Relaxed surfaces of InGd3O6 (Ia-3)

Miller indices refer to the conventional cell with roughly a = 10.6 Å. A slab's termination, or an adsorbate's site, needn't be the most stable one. Unless it was free, the lattice is the bulk crystal's, which may come from another functional.

A (111) slab with H2O added as an adsorbate (Gd36H2In12O73), relaxed in r2SCAN with the first 40 atoms held:
123
Lattice="15.066 0 0 7.533 13.0475 0 0 0 23.6306" pbc="T T F"
O 15.036 2.009 6.54
O 20.87 12.017 6.54
O 9.288 12.065 6.54
O 3.826 2.001 6.886
O 7.32 2.159 6.946
O 11.417 2.313 6.887
O 9.535 5.26 6.946
O 5.74 5.627 6.946
O 7.351 8.731 6.888
O 12.867 5.233 7.038
O 19.163 8.527 7.038
O 13.163 12.332 7.037
Gd 9.399 3.029 7.293
Gd 5.455 3.392 7.293
Gd 7.741 6.625 7.293
In 7.532 13.046 7.298
Gd 11.658 0.142 7.406
Gd 1.826 2.878 7.405
Gd 9.111 10.025 7.406
In 7.424 0.113 7.646
Gd 13.387 3.104 7.606
In 11.254 6.374 7.647
In 3.917 6.56 7.647
Gd 20.747 10.041 7.606
Gd 11.06 12.947 7.605
Gd 14.709 6.335 7.772
Gd 17.287 9.571 7.773
Gd 13.196 10.185 7.772
O 16.739 7.345 7.906
O 13.055 7.923 7.905
O 15.398 10.822 7.907
O 9.441 0.695 8.112
O 3.413 4.519 8.112
O 9.738 7.829 8.112
O 15.369 4.255 8.387
O 11.065 10.654 8.387
O 18.759 11.183 8.387
O 13.318 0.933 8.616
O 1.681 1.045 8.615
O 7.596 11.068 8.616
O 5.852 3.311 9.496
O 9.272 3.425 9.493
O 7.474 6.308 9.491
O 7.184 0.072 9.804
O 11.415 6.191 9.805
O 3.97 6.788 9.816
O 20.492 9.538 9.924
O 13.117 3.561 9.973
O 14.754 6.527 9.981
O 17.103 9.523 9.963
O 13.334 10.071 9.976
O 11.618 12.957 9.951
Gd 9.152 1.219 10.333
Gd 3.977 4.518 10.343
Gd 9.442 7.323 10.345
Gd 12.903 7.828 10.335
Gd 15.392 11.001 10.33
Gd 16.89 7.302 10.416
In 18.839 10.875 10.541
In 7.532 4.347 10.559
In 15.066 4.346 10.578
In 11.292 10.87 10.559
Gd 2.149 0.863 10.774
Gd 5.611 1.37 10.784
Gd 13.236 1.37 10.813
Gd 11.091 4.172 10.78
Gd 5.907 7.492 10.756
Gd 7.197 10.748 10.781
O 9.275 11.675 11.147
O 15.38 2.168 11.176
O 17.03 5.149 11.214
O 10.983 8.778 11.179
O 17.146 12.219 11.167
O 20.523 12.184 11.206
O 11.078 1.906 11.307
O 3.646 2.502 11.32
O 7.876 8.62 11.317
O 7.59 2.382 11.631
O 5.793 5.27 11.618
O 9.213 5.376 11.629
O 13.376 7.61 12.498
O 15.044 10.614 12.515
O 16.819 7.859 12.614
O 18.797 10.505 12.638
O 11.545 11.073 12.735
O 14.776 4.442 12.757
O 5.33 0.855 13.016
O 11.663 4.165 13.015
O 5.64 7.975 12.971
O 2.026 0.779 13.235
O 7.257 10.897 13.161
O 13.394 1.303 13.288
Gd 9.41 11.56 13.35
Gd 15.414 2.354 13.373
Gd 16.932 11.754 13.434
In 11.191 2.119 13.474
In 3.805 2.316 13.485
In 7.644 8.603 13.486
Gd 11.525 8.778 13.52
Gd 20.345 11.997 13.506
Gd 16.776 5.627 13.561
Gd 13.236 5.783 13.738
In 15.02 8.621 13.682
Gd 13.494 11.691 13.695
Gd 7.329 2.063 13.828
Gd 9.609 5.287 13.828
Gd 5.687 5.654 13.819
Gd 18.718 8.631 13.871
O 10.933 0.158 14.035
O 2.204 3.479 14.099
O 9.45 9.412 14.109
O 9.337 3.05 14.173
O 5.541 3.425 14.179
O 7.751 6.544 14.174
O 11.237 6.679 14.243
O 15.255 12.986 14.219
O 18.76 6.419 14.278
O 15.083 6.675 14.608
O 13.336 9.649 14.559
O 16.695 9.73 14.77
O 19.883 10.275 15.12
H 16.53 9.831 15.711
H 20.162 10.29 16.039
